Relaxed crystal structures

Mn2CoSi (F-43m), relaxed in r2SCAN:
{"group": "F-43m", "cell": {"a": 5.639}, "sites": [["Si", "4a", 0, 0, 0], ["Mn", "4b", 0.5, 0.5, 0.5], ["Mn", "4c", 0.25, 0.25, 0.25], ["Co", "4d", 0.75, 0.75, 0.75]]}

Mn2CoSi (P4/nmm), relaxed in r2SCAN:
{"group": "P4/nmm", "origin": 2, "cell": {"a": 3.97, "c": 5.707}, "sites": [["Mn", "2c", 0.25, 0.25, 0.2458], ["Mn", "2b", 0.75, 0.25, 0.5], ["Co", "2a", 0.75, 0.25, 0], ["Si", "2c", 0.25, 0.25, 0.7615]]}

Mn2CoGe (P4/nmm), relaxed in r2SCAN:
{"group": "P4/nmm", "origin": 2, "cell": {"a": 4.164, "c": 5.876}, "sites": [["Mn", "2c", 0.25, 0.25, 0.2371], ["Mn", "2b", 0.75, 0.25, 0.5], ["Co", "2a", 0.75, 0.25, 0], ["Ge", "2c", 0.25, 0.25, 0.7665]]}

Mn2CoGa (P4/nmm), relaxed in r2SCAN:
{"group": "P4/nmm", "origin": 2, "cell": {"a": 4.208, "c": 5.85}, "sites": [["Mn", "2c", 0.25, 0.25, 0.2364], ["Mn", "2b", 0.75, 0.25, 0.5], ["Co", "2a", 0.75, 0.25, 0], ["Ga", "2c", 0.25, 0.25, 0.777]]}

Mn2CoSb (P4/nmm), relaxed in r2SCAN:
{"group": "P4/nmm", "origin": 2, "cell": {"a": 4.118, "c": 6.923}, "sites": [["Mn", "2c", 0.25, 0.25, 0.2285], ["Mn", "2b", 0.75, 0.25, 0.5], ["Co", "2a", 0.75, 0.25, 0], ["Sb", "2c", 0.25, 0.25, 0.7703]]}
